Relaxed structures: I-4 Ti3Ge(100) on Pnma TiSi(210)

1 cell of Ti3Ge(100) on 1 of TiSi(210), with [001] along [001]; the film is strained by −2.8% and −4.4% in the plane and +3.2% along its normal. The learned potential PET-MAD placed the film on the substrate, for up to three pairs of terminations. DFT then relaxed up to 6 Å on each side of the interface, with the rest of the substrate held and the rest of the film rigid, and the same atoms of each slab alone.

The interface (12 Ge, 20 Si and 56 Ti atoms), relaxed in r2SCAN+rVV10:
88
Lattice="4.9881 0 0 0 9.7399 0 0 0 40.32" pbc="T T F"
Si 0.737 1.668 6.63
Si 1.755 6.538 6.629
Ti 1.88 4.033 7.069
Ti 0.613 8.901 7.067
Si 4.323 3.433 7.343
Si 3.159 8.303 7.341
Ti 3.141 1.139 7.486
Ti 4.34 6.01 7.489
Si 0.66 4.338 9.213
Si 1.832 9.208 9.211
Ti 0.654 1.777 9.299
Ti 1.839 6.647 9.298
Ti 3.108 3.752 9.809
Ti 4.372 8.623 9.81
Si 3.243 1.203 9.989
Si 4.238 6.073 9.989
Si 1.772 2.121 11.604
Si 0.722 6.991 11.604
Ti 0.639 4.425 11.75
Ti 1.855 9.295 11.75
Ti 4.349 1.549 12.242
Ti 3.133 6.419 12.242
Si 3.204 3.865 12.364
Si 4.268 8.721 12.414
Ti 1.881 2.238 14.122
Si 1.774 4.807 14.057
Si 0.749 9.659 14.051
Ti 0.625 7.117 14.209
Ti 4.336 4.252 14.606
Si 4.292 1.659 14.718
Si 3.186 6.544 14.831
Ti 3.158 9.112 14.754
Si 0.686 2.65 16.316
Si 1.802 7.53 16.524
Ti 0.614 0.087 16.66
Ti 3.077 2.003 16.828
Ti 1.851 4.962 16.757
Ti 4.377 6.995 17.049
Si 4.341 4.427 17.139
Si 3.176 9.241 17.504
Ti 0.556 2.703 18.764
Ge 3.032 3.427 18.922
Ti 1.798 7.377 19.116
Ti 4.526 5.53 19.476
Ti 2.845 0.967 19.625
Ti 4.354 8.318 19.8
Ge 0.351 0.908 20.493
Ti 1.714 4.412 20.746
Ti 4.24 3.198 21.298
Ge 2.986 6.655 21.31
Ti 1.883 9.017 21.638
Ti 0.5 6.578 21.971
Ti 1.917 2.095 22.372
Ti 4.169 0.332 22.71
Ge 0.694 4.21 23.178
Ti 3.159 4.912 23.266
Ti 3.158 7.616 23.778
Ge 0.699 8.287 23.91
Ti 4.175 2.404 24.443
Ti 2.003 0.607 24.653
Ti 0.47 5.977 25.021
Ti 1.859 3.47 25.437
Ge 2.948 5.934 25.718
Ti 4.24 9.227 25.838
Ti 1.742 8.12 26.477
Ge 0.452 1.682 26.595
Ti 4.346 4.141 26.878
Ti 2.964 1.628 27.291
Ti 4.505 7 27.671
Ti 1.682 5.206 27.874
Ge 3.165 9.028 28.38
Ti 0.649 9.693 28.506
Ti 0.659 2.77 28.998
Ge 3.177 3.425 29.164
Ti 1.697 7.237 29.743
Ti 4.485 5.471 29.958
Ti 2.92 1.055 30.253
Ti 4.364 8.288 30.63
Ge 0.397 1.02 30.854
Ti 1.775 4.375 31.123
Ti 4.224 3.169 31.704
Ge 2.97 6.679 32.064
Ti 1.733 8.978 32.06
Ti 0.48 6.454 32.45
Ti 1.831 2.073 32.745
Ti 4.129 0.231 32.881
Ti 3.026 4.681 33.642
Ge 0.579 4.149 33.765

The strained slab of I-4 Ti3Ge(100) alone (12 Ge and 36 Ti atoms), relaxed in r2SCAN+rVV10:
48
Lattice="4.9881 0 0 0 9.7399 0 0 0 28.8" pbc="T T F"
Ge 3.04 3.476 6.739
Ti 0.499 2.92 6.87
Ti 1.617 7.352 7.686
Ti 4.26 5.569 7.77
Ti 2.942 1.204 8.107
Ge 0.448 1.005 8.528
Ti 4.223 8.384 8.46
Ti 1.732 4.398 8.829
Ti 4.232 3.293 9.393
Ge 2.881 6.585 9.7
Ti 1.825 9.054 9.891
Ti 0.403 6.539 10.267
Ti 1.98 2.129 10.618
Ti 4.155 0.356 10.812
Ge 0.668 4.179 11.382
Ti 3.136 4.845 11.555
Ti 3.112 7.638 12.05
Ge 0.645 8.296 12.156
Ti 4.151 2.389 12.686
Ti 1.979 0.592 12.896
Ti 0.446 5.962 13.264
Ti 1.835 3.455 13.68
Ge 2.924 5.919 13.96
Ti 4.216 9.212 14.081
Ti 1.718 8.105 14.72
Ge 0.427 1.668 14.838
Ti 4.322 4.126 15.121
Ti 2.94 1.613 15.534
Ti 4.481 6.985 15.914
Ti 1.658 5.191 16.117
Ge 3.141 9.014 16.622
Ti 0.625 9.678 16.748
Ti 0.635 2.755 17.241
Ge 3.153 3.41 17.407
Ti 1.673 7.222 17.985
Ti 4.461 5.456 18.201
Ti 2.896 1.04 18.496
Ti 4.34 8.273 18.872
Ge 0.373 1.005 19.097
Ti 1.751 4.36 19.366
Ti 4.2 3.154 19.946
Ge 2.946 6.664 20.307
Ti 1.709 8.964 20.302
Ti 0.456 6.439 20.692
Ti 1.807 2.058 20.988
Ti 4.105 0.216 21.123
Ti 3.002 4.666 21.885
Ge 0.555 4.134 22.008

The interface (12 Ge, 20 Si and 56 Ti atoms), relaxed in r2SCAN+rVV10:
88
Lattice="4.9881 0 0 0 9.7399 0 0 0 40.32" pbc="T T F"
Si 0.737 1.668 6.72
Si 1.755 6.538 6.719
Ti 1.88 4.033 7.159
Ti 0.613 8.901 7.157
Si 4.323 3.433 7.433
Si 3.159 8.303 7.431
Ti 3.141 1.139 7.576
Ti 4.34 6.01 7.578
Si 0.66 4.338 9.303
Si 1.832 9.208 9.301
Ti 0.654 1.777 9.388
Ti 1.839 6.647 9.388
Ti 3.108 3.752 9.899
Ti 4.372 8.623 9.9
Si 3.243 1.203 10.079
Si 4.238 6.073 10.079
Si 1.772 2.121 11.694
Si 0.722 6.991 11.694
Ti 0.639 4.425 11.84
Ti 1.855 9.295 11.84
Ti 4.349 1.549 12.332
Ti 3.133 6.419 12.332
Si 3.209 3.858 12.438
Si 4.268 8.721 12.505
Si 1.792 4.811 14.085
Ti 1.872 2.232 14.209
Si 0.72 9.663 14.162
Ti 0.645 7.116 14.273
Ti 4.362 4.222 14.658
Ti 3.127 9.096 14.839
Si 4.255 1.644 14.902
Si 3.219 6.541 14.925
Si 0.757 2.635 16.408
Ti 1.894 4.922 16.595
Si 1.765 7.46 16.636
Ti 0.675 0.098 16.791
Ti 3.133 2.085 17.188
Si 4.358 4.345 17.177
Ti 4.371 6.868 17.236
Si 3.173 9.16 17.535
Ti 0.828 2.976 18.85
Ge 4.465 0.9 19.176
Ti 3.05 4.832 19.188
Ti 1.928 7.409 19.279
Ti 1.952 0.447 19.534
Ge 4.47 6.799 19.934
Ti 3.009 2.799 20.568
Ti 0.674 4.673 20.879
Ti 4.286 9.015 21.152
Ti 0.615 1.766 21.575
Ge 1.818 8.842 21.751
Ti 2.98 5.911 21.902
Ti 0.481 6.865 22.604
Ge 4.158 3.595 22.737
Ti 3.083 1.073 22.982
Ti 1.698 3.639 23.414
Ti 3.323 8.005 23.827
Ti 0.491 0.029 23.94
Ge 1.945 5.977 24.516
Ti 4.409 5.284 24.652
Ti 4.406 2.52 25.131
Ge 1.942 1.835 25.271
Ti 0.453 7.739 25.806
Ti 3.269 9.536 26.016
Ti 1.736 4.166 26.384
Ti 3.125 6.673 26.8
Ge 4.214 4.209 27.081
Ti 0.518 0.916 27.201
Ti 3.008 2.024 27.841
Ge 1.717 8.461 27.959
Ti 0.624 6.002 28.241
Ti 4.223 8.527 28.668
Ti 0.792 3.127 29.002
Ti 2.936 4.966 29.189
Ge 4.435 1.107 29.786
Ti 1.904 0.402 30.007
Ti 1.855 7.431 30.363
Ge 4.391 6.734 30.505
Ti 3.011 2.929 31.054
Ti 0.807 4.688 31.134
Ti 4.182 9.055 31.642
Ti 0.69 1.839 32.07
Ti 2.879 6.012 32.42
Ge 1.695 8.962 32.58
Ti 0.406 6.575 33.055
Ti 3.18 1.406 33.306
Ge 4.317 3.887 33.29
Ti 1.83 3.841 33.652

The strained slab of I-4 Ti3Ge(100) alone (12 Ge and 36 Ti atoms), relaxed in r2SCAN+rVV10:
48
Lattice="4.9881 0 0 0 9.7399 0 0 0 28" pbc="T T F"
Ti 0.686 2.915 6.65
Ge 4.274 0.854 6.775
Ti 3.241 4.775 6.902
Ti 1.801 0.341 7.224
Ge 4.444 6.801 7.657
Ti 1.909 7.281 7.723
Ti 2.954 2.75 8.331
Ti 0.698 4.601 8.544
Ti 4.215 9.021 8.835
Ti 0.574 1.746 9.247
Ti 2.999 5.694 9.612
Ge 1.706 9.033 9.579
Ti 0.508 6.885 10.345
Ge 4.176 3.527 10.479
Ti 3.095 1.071 10.744
Ti 1.699 3.595 11.151
Ti 3.273 7.973 11.514
Ti 0.449 0.006 11.758
Ge 1.936 5.945 12.251
Ti 4.401 5.252 12.387
Ti 4.397 2.488 12.867
Ge 1.934 1.803 13.006
Ti 0.444 7.707 13.541
Ti 3.26 9.504 13.751
Ti 1.727 4.134 14.119
Ti 3.116 6.641 14.535
Ge 4.205 4.177 14.816
Ti 0.509 0.884 14.936
Ti 2.999 1.992 15.576
Ge 1.709 8.429 15.694
Ti 0.615 5.97 15.976
Ti 4.214 8.495 16.403
Ti 0.784 3.095 16.737
Ti 2.928 4.934 16.924
Ge 4.426 1.075 17.521
Ti 1.895 0.37 17.742
Ti 1.847 7.399 18.099
Ge 4.382 6.702 18.24
Ti 3.002 2.897 18.789
Ti 0.799 4.656 18.87
Ti 4.174 9.023 19.377
Ti 0.681 1.807 19.805
Ti 2.87 5.98 20.155
Ge 1.687 8.93 20.315
Ti 0.398 6.542 20.79
Ti 3.172 1.374 21.041
Ge 4.309 3.855 21.025
Ti 1.821 3.808 21.387

The interface (12 Ge, 20 Si and 56 Ti atoms), relaxed in r2SCAN+rVV10:
88
Lattice="4.9881 0 0 0 9.7399 0 0 0 40.32" pbc="T T F"
Si 0.737 1.668 6.817
Si 1.755 6.538 6.817
Ti 1.88 4.033 7.257
Ti 0.613 8.901 7.255
Si 4.323 3.433 7.53
Si 3.159 8.303 7.529
Ti 3.141 1.139 7.674
Ti 4.34 6.01 7.676
Si 0.66 4.338 9.4
Si 1.832 9.208 9.398
Ti 0.654 1.777 9.486
Ti 1.839 6.647 9.486
Ti 3.108 3.752 9.996
Ti 4.372 8.623 9.997
Si 3.243 1.203 10.176
Si 4.238 6.073 10.176
Si 1.772 2.121 11.791
Si 0.722 6.991 11.791
Ti 0.639 4.425 11.937
Ti 1.855 9.295 11.937
Ti 4.349 1.549 12.429
Ti 3.133 6.419 12.429
Si 3.221 3.86 12.564
Si 4.269 8.72 12.597
Si 1.768 4.839 14.148
Si 0.727 9.669 14.227
Ti 1.85 2.254 14.309
Ti 0.638 7.139 14.415
Si 4.257 1.669 14.936
Ti 4.333 4.273 14.866
Ti 3.124 9.116 14.91
Si 3.195 6.571 15.067
Si 0.661 2.634 16.529
Ti 1.809 4.882 16.578
Ti 0.633 0.088 16.766
Si 1.786 7.424 16.896
Ti 3.097 2.062 17.121
Ti 4.356 6.964 17.491
Si 4.279 4.434 17.571
Si 3.123 9.266 17.567
Ti 0.877 2.856 18.966
Ti 2.207 5.519 19.041
Ti 4.607 0.164 19.452
Ge 3.364 2.929 19.57
Ti 2.077 0.679 19.837
Ge 0.787 7.572 19.889
Ti 4.712 5.03 20.343
Ti 3.301 7.514 20.7
Ti 4.957 2.059 21.443
Ti 2.054 3.993 21.506
Ge 3.474 0.039 21.938
Ti 0.96 9.103 22.064
Ti 1.014 6.441 22.41
Ge 3.557 5.784 22.665
Ti 2.044 1.864 23.286
Ti 4.88 3.718 23.463
Ti 3.329 8.062 23.834
Ti 4.701 0.843 24.191
Ge 0.826 8.12 24.498
Ti 2.118 4.827 24.618
Ti 4.609 5.935 25.258
Ge 3.318 2.632 25.375
Ti 2.224 0.173 25.658
Ti 0.842 2.687 26.072
Ti 2.383 7.054 26.451
Ti 4.549 8.848 26.654
Ge 1.051 5.018 27.186
Ti 3.516 4.325 27.322
Ti 3.512 1.561 27.801
Ge 1.049 0.876 27.941
Ti 4.548 6.78 28.476
Ti 2.396 8.592 28.689
Ti 0.823 3.23 29.024
Ti 2.224 5.734 29.456
Ge 3.304 3.278 29.728
Ti 4.619 9.712 29.879
Ti 2.12 1.095 30.545
Ge 0.826 7.524 30.611
Ti 4.68 5.078 30.959
Ti 3.333 7.562 31.36
Ti 4.816 2.228 31.67
Ti 2.065 4.055 31.865
Ge 3.576 0.056 32.525
Ti 1.041 9.268 32.498
Ti 0.886 6.514 33.001
Ti 2.272 2.02 33.323
Ge 3.366 5.944 33.359
Ti 4.769 3.916 33.581

The strained slab of I-4 Ti3Ge(100) alone (12 Ge and 36 Ti atoms), relaxed in r2SCAN+rVV10:
48
Lattice="4.9881 0 0 0 9.7399 0 0 0 28" pbc="T T F"
Ti 0.988 3.057 6.689
Ti 2.303 5.488 6.942
Ge 3.46 3.004 7.004
Ti 4.598 0.268 7.217
Ge 0.791 7.62 7.696
Ti 2.042 0.889 7.836
Ti 4.796 5.021 8.235
Ti 3.287 7.527 8.591
Ti 4.939 2.163 9.144
Ti 2.134 3.956 9.206
Ge 3.542 0.103 9.744
Ti 1.012 9.18 9.895
Ti 1.038 6.475 10.233
Ge 3.57 5.798 10.496
Ti 2.065 1.903 11.068
Ti 4.905 3.753 11.263
Ti 3.349 8.11 11.634
Ti 4.719 0.886 12.009
Ge 0.844 8.153 12.304
Ti 2.136 4.86 12.425
Ti 4.626 5.967 13.064
Ge 3.335 2.664 13.182
Ti 2.242 0.206 13.464
Ti 0.859 2.719 13.878
Ti 2.401 7.087 14.257
Ti 4.566 8.881 14.46
Ge 1.069 5.051 14.992
Ti 3.533 4.358 15.128
Ti 3.53 1.593 15.607
Ge 1.066 0.908 15.747
Ti 4.565 6.813 16.282
Ti 2.413 8.624 16.496
Ti 0.841 3.263 16.831
Ti 2.242 5.767 17.262
Ge 3.322 3.31 17.535
Ti 4.637 0.004 17.686
Ti 2.137 1.127 18.351
Ge 0.844 7.557 18.417
Ti 4.698 5.111 18.765
Ti 3.35 7.594 19.167
Ti 4.833 2.261 19.476
Ti 2.083 4.087 19.671
Ge 3.594 0.089 20.331
Ti 1.058 9.3 20.305
Ti 0.904 6.547 20.808
Ti 2.289 2.053 21.129
Ge 3.383 5.977 21.166
Ti 4.787 3.948 21.387
